Relaxed surfaces of Ta2PC (P63/mmc)

Miller indices refer to the conventional cell with roughly a = 3.3 Å, c = 11.3 Å. A slab's termination, or an adsorbate's site, needn't be the most stable one. Unless it was free, the lattice is the bulk crystal's, which may come from another functional.

A (10-10) slab (8 C, 8 P and 16 Ta atoms), relaxed in r2SCAN:
32
Lattice="3.2939 0 0 0 11.4708 0 0 0 27.2613" pbc="T T F"
P 1.647 2.868 7.437
Ta 0 1.256 8.629
Ta 0 4.48 8.629
C 1.647 5.743 9.3
C 1.647 11.463 9.3
P 0 2.868 10.396
Ta 0 6.758 10.364
Ta 0 10.448 10.364
P 1.647 8.603 11.066
Ta 1.647 1.186 11.343
Ta 1.647 4.549 11.343
C 0 5.755 12.228
C 0 11.451 12.228
P 1.647 2.868 13.206
Ta 1.647 6.898 13.165
Ta 1.647 10.308 13.165
Ta 0 1.163 14.096
Ta 0 4.573 14.096
P 0 8.603 14.055
C 1.647 0.02 15.033
C 1.647 5.715 15.033
Ta 0 6.921 15.918
Ta 0 10.285 15.918
P 0 2.868 16.196
Ta 1.647 1.023 16.897
Ta 1.647 4.712 16.897
P 1.647 8.603 16.865
C 0 0.008 17.961
C 0 5.727 17.961
Ta 1.647 6.991 18.632
Ta 1.647 10.215 18.632
P 0 8.603 19.825

A (10-11) slab (8 C, 8 P and 16 Ta atoms), relaxed in r2SCAN with the first 13 atoms held:
32
Lattice="3.2939 0 0 1.647 11.8202 0 0 0 26.9405" pbc="T T F"
C 3.294 4.189 11.416
P 1.647 1.177 11.647
Ta 1.647 11.091 12.153
Ta 1.647 5.066 12.614
C 3.294 9.755 12.8
Ta 3.294 2.624 12.987
Ta 1.647 8.419 13.448
P 3.294 6.513 13.954
C 1.647 3.501 14.185
P 3.294 0.488 14.415
Ta 3.294 10.402 14.921
Ta 3.294 4.378 15.382
C 1.647 9.066 15.569
Ta 3.294 3.954 7.76
P 3.294 1.739 8.64
C 1.647 4.934 8.613
Ta 3.294 11.75 9.599
Ta 3.294 5.653 9.931
C 1.647 10.386 9.927
Ta 1.647 3.2 10.2
Ta 3.294 9.159 10.747
P 1.647 7.231 11.048
Ta 1.647 1.905 15.821
Ta 3.294 7.684 16.134
P 1.647 5.838 16.647
C 3.294 2.79 17.023
P 3.294 11.566 17.292
Ta 1.647 9.674 17.576
Ta 1.647 3.862 17.994
C 3.294 8.368 18.355
Ta 1.647 6.976 18.748
P 3.294 5.136 19.55

A (20-21) slab (16 C, 16 P and 32 Ta atoms), relaxed in r2SCAN with the first 28 atoms held:
64
Lattice="3.2939 0 0 1.647 23.1183 0 0 0 28.1332" pbc="T T F"
Ta 1.647 15.357 11.696
P 1.647 2.024 11.955
C 3.294 10.679 12.073
P 1.647 19.334 12.191
Ta 1.647 6.002 12.449
Ta 3.294 0.193 12.685
C 3.294 16.371 12.781
Ta 1.647 9.43 12.876
Ta 3.294 3.621 13.112
P 1.647 13.408 13.37
C 3.294 22.062 13.488
P 3.294 7.599 13.606
Ta 1.647 17.385 13.865
Ta 3.294 11.576 14.101
C 1.647 4.636 14.196
Ta 1.647 20.814 14.291
Ta 3.294 15.005 14.527
P 3.294 1.672 14.786
C 1.647 10.327 14.904
P 3.294 18.982 15.022
Ta 3.294 5.65 15.28
Ta 3.294 22.959 15.516
C 1.647 16.019 15.611
Ta 3.294 9.078 15.707
Ta 1.647 3.269 15.942
P 3.294 13.056 16.201
C 1.647 21.71 16.319
P 1.647 7.247 16.437
P 1.647 14.143 7.683
Ta 3.294 4.311 7.776
C 1.647 5.395 8.498
Ta 3.294 12.381 8.647
P 3.294 2.204 8.899
Ta 3.294 15.621 9.054
C 1.647 11.043 9.167
Ta 3.294 6.267 9.723
C 1.647 16.81 9.874
Ta 1.647 0.522 10.079
Ta 3.294 9.9 10.102
Ta 1.647 3.85 10.265
P 1.647 7.99 10.619
P 3.294 13.773 10.585
C 1.647 22.32 10.574
Ta 3.294 17.659 11.083
Ta 1.647 11.98 11.335
C 3.294 4.964 11.36
Ta 3.294 21.201 11.549
Ta 3.294 17.079 16.635
Ta 1.647 11.162 16.866
Ta 3.294 20.41 17.043
C 3.294 4.266 17.084
Ta 1.647 14.739 17.286
P 1.647 1.291 17.717
C 3.294 10.028 17.834
P 1.647 18.631 17.781
Ta 1.647 5.424 17.955
Ta 1.647 22.558 18.24
Ta 1.647 8.677 18.348
C 3.294 15.616 18.483
C 3.294 21.362 19.169
P 3.294 6.888 19.329
Ta 1.647 16.785 19.303
Ta 1.647 20.023 19.717
P 3.294 18.278 20.703

A (10-12) slab (10 C, 10 P and 20 Ta atoms), relaxed in r2SCAN:
40
Lattice="3.2939 0 0 0 12.8113 0 0 0 27.8349" pbc="T T F"
Ta 0 3.096 7.723
P 0 0.752 8.133
Ta 1.647 11.625 8.707
C 1.647 3.858 8.782
C 0 10.217 8.785
P 0 6.898 9.132
Ta 1.647 8.799 9.303
Ta 1.647 1.914 9.99
Ta 0 4.46 10.157
P 1.647 12.396 10.958
Ta 0 10.468 11.116
C 0 2.57 11.345
C 1.647 8.972 11.401
P 1.647 5.584 11.743
Ta 0 7.521 11.677
Ta 0 0.716 12.574
Ta 1.647 3.202 12.7
P 0 11.149 13.529
Ta 1.647 9.179 13.591
C 1.647 1.324 13.917
C 0 7.73 13.917
Ta 1.647 6.281 14.244
P 0 4.311 14.306
Ta 1.647 12.258 15.134
Ta 0 1.933 15.261
P 1.647 9.876 16.092
Ta 0 7.939 16.158
C 1.647 6.488 16.434
C 0 0.078 16.49
Ta 0 4.992 16.719
P 1.647 3.064 16.877
Ta 0 10.999 17.677
Ta 1.647 0.734 17.845
Ta 1.647 6.661 18.532
P 0 8.562 18.703
C 0 5.242 19.049
Ta 1.647 3.835 19.128
C 1.647 11.601 19.053
P 0 1.897 19.702
Ta 0 12.364 20.112
